Relaxed crystal structures

HfCo2Si2 (I4/mmm), relaxed in PBE:
{"group": "I4/mmm", "cell": {"a": 3.73, "c": 9.617}, "sites": [["Hf", "2a", 0, 0, 0], ["Co", "4d", 0, 0.5, 0.25], ["Si", "4e", 0, 0, 0.3788]]}

HfFe2Si2 (Pbcm), relaxed in PBE:
{"group": "Pbcm", "cell": {"a": 7.436, "b": 7.028, "c": 5.034}, "sites": [["Hf", "4d", 0.2486, 0.4076, 0.25], ["Fe", "4c", 0.6108, 0.25, 0], ["Fe", "4d", 0.1088, 0.0164, 0.25], ["Si", "4c", 0.9441, 0.25, 0], ["Si", "4d", 0.414, 0.0506, 0.25]]}

HfFe2Si2 (Pbcm), no spin, relaxed in PBE:
{"group": "Pbcm", "cell": {"a": 7.399, "b": 6.947, "c": 5.076}, "sites": [["Hf", "4d", 0.2507, 0.4082, 0.25], ["Fe", "4c", 0.6116, 0.25, 0], ["Fe", "4d", 0.1127, 0.0136, 0.25], ["Si", "4c", 0.9457, 0.25, 0], ["Si", "4d", 0.4162, 0.0484, 0.25]]}

HfMoSi (P-62m), relaxed in PBE:
{"group": "P-62m", "cell": {"a": 7.05, "c": 3.474}, "sites": [["Hf", "3g", 0.6026, 0, 0.5], ["Mo", "3f", 0.2581, 0, 0], ["Si", "2c", "1/3", "2/3", 0], ["Si", "1b", 0, 0, 0.5]]}

HfMoSi (Pnma), no spin, relaxed in PBE:
{"group": "Pnma", "cell": {"a": 6.954, "b": 3.501, "c": 8.204}, "sites": [["Hf", "4c", 0.0435, 0.25, 0.6672], ["Mo", "4c", 0.1338, 0.25, 0.0625], ["Si", "4c", 0.7571, 0.25, 0.1373]]}

Mo2SiS (P-6m2), relaxed in PBE:
{"group": "P-6m2", "cell": {"a": 3.227, "c": 6.546}, "sites": [["Mo", "2g", 0, 0, 0.2581], ["Si", "1c", "1/3", "2/3", 0], ["S", "1d", "1/3", "2/3", 0.5]]}

Mo2SiS (Imm2), no spin, relaxed in PBE:
{"group": "Imm2", "cell": {"a": 3.231, "b": 6.497, "c": 5.638}, "sites": [["Mo", "4d", 0, 0.2472, 0.3333], ["Si", "2a", 0, 0, -0.0025], ["S", "2b", 0, 0.5, 0.0061]]}

HfMo4Si3 (C2/m), relaxed in PBE:
{"group": "I2/m", "cell": {"a": 9.855, "b": 5.024, "c": 9.762, "beta": 90.24}, "sites": [["Hf", "4i", 0.0806, 0, 0.2272], ["Mo", "4i", 0.78, 0, 0.0758], ["Mo", "4i", 0.4217, 0, 0.7228], ["Mo", "4i", 0.7174, 0, 0.5729], ["Mo", "4h", 0, 0.2468, 0.5], ["Si", "4g", 0, 0.2561, 0], ["Si", "4i", 0.171, 0, 0.666], ["Si", "4i", 0.3413, 0, 0.1617]]}

HfCrSi (Pnma), relaxed in PBE:
{"group": "Pnma", "cell": {"a": 6.708, "b": 3.459, "c": 7.863}, "sites": [["Hf", "4c", 0.0431, 0.25, 0.6691], ["Cr", "4c", 0.125, 0.25, 0.0593], ["Si", "4c", 0.7599, 0.25, 0.1334]]}

Cr6SiS (Pm-3), relaxed in PBE:
{"group": "Pm-3", "cell": {"a": 4.482}, "sites": [["Si", "1a", 0, 0, 0], ["S", "1b", 0.5, 0.5, 0.5], ["Cr", "6f", 0.2518, 0, 0.5]]}

HfMo5Si4 (Amm2), relaxed in PBE:
{"group": "Amm2", "cell": {"a": 3.436, "b": 9.206, "c": 9.495}, "sites": [["Hf", "2b", 0.5, 0, 0.168], ["Mo", "2b", 0.5, 0, 0.8301], ["Mo", "4e", 0.5, 0.3373, -0.0007], ["Mo", "4d", 0, 0.251, 0.2473], ["Si", "2a", 0, 0, 0.3737], ["Si", "2a", 0, 0, 0.6308], ["Si", "4d", 0, 0.1354, 0.9932]]}

Mo3Si2 (P4/mbm), no spin, relaxed in PBE:
{"group": "P4/mbm", "cell": {"a": 6.623, "c": 3.293}, "sites": [["Mo", "2a", 0, 0, 0], ["Mo", "4h", 0.1621, 0.6621, 0.5], ["Si", "4g", 0.3665, 0.8665, 0]]}

HfFe4Si2 (P42/mnm), relaxed in PBE:
{"group": "P4_2/mnm", "cell": {"a": 6.921, "c": 3.718}, "sites": [["Hf", "2b", 0, 0, 0.5], ["Fe", "8i", 0.088, 0.3491, 0], ["Si", "4g", 0.2172, 0.7828, 0]]}

Mn4Si3S (R3), relaxed in PBE:
{"group": "R3", "cell": {"a": 6.473, "c": 7.602}, "sites": [["Mn", "3a", 0, 0, 0.137], ["Mn", "9b", 0.3433, 0.4288, 0.3143], ["S", "3a", 0, 0, 0.8485], ["Si", "9b", 0.954, 0.2158, 0.4029]]}

HfMo4Si3 (I4/mcm), relaxed in PBE:
{"group": "I4/mcm", "cell": {"a": 6.576, "c": 11.311}, "sites": [["Hf", "4c", 0, 0, 0], ["Mo", "16l", 0.159, 0.659, 0.1485], ["Si", "4a", 0, 0, 0.25], ["Si", "8h", 0.37, 0.87, 0]]}
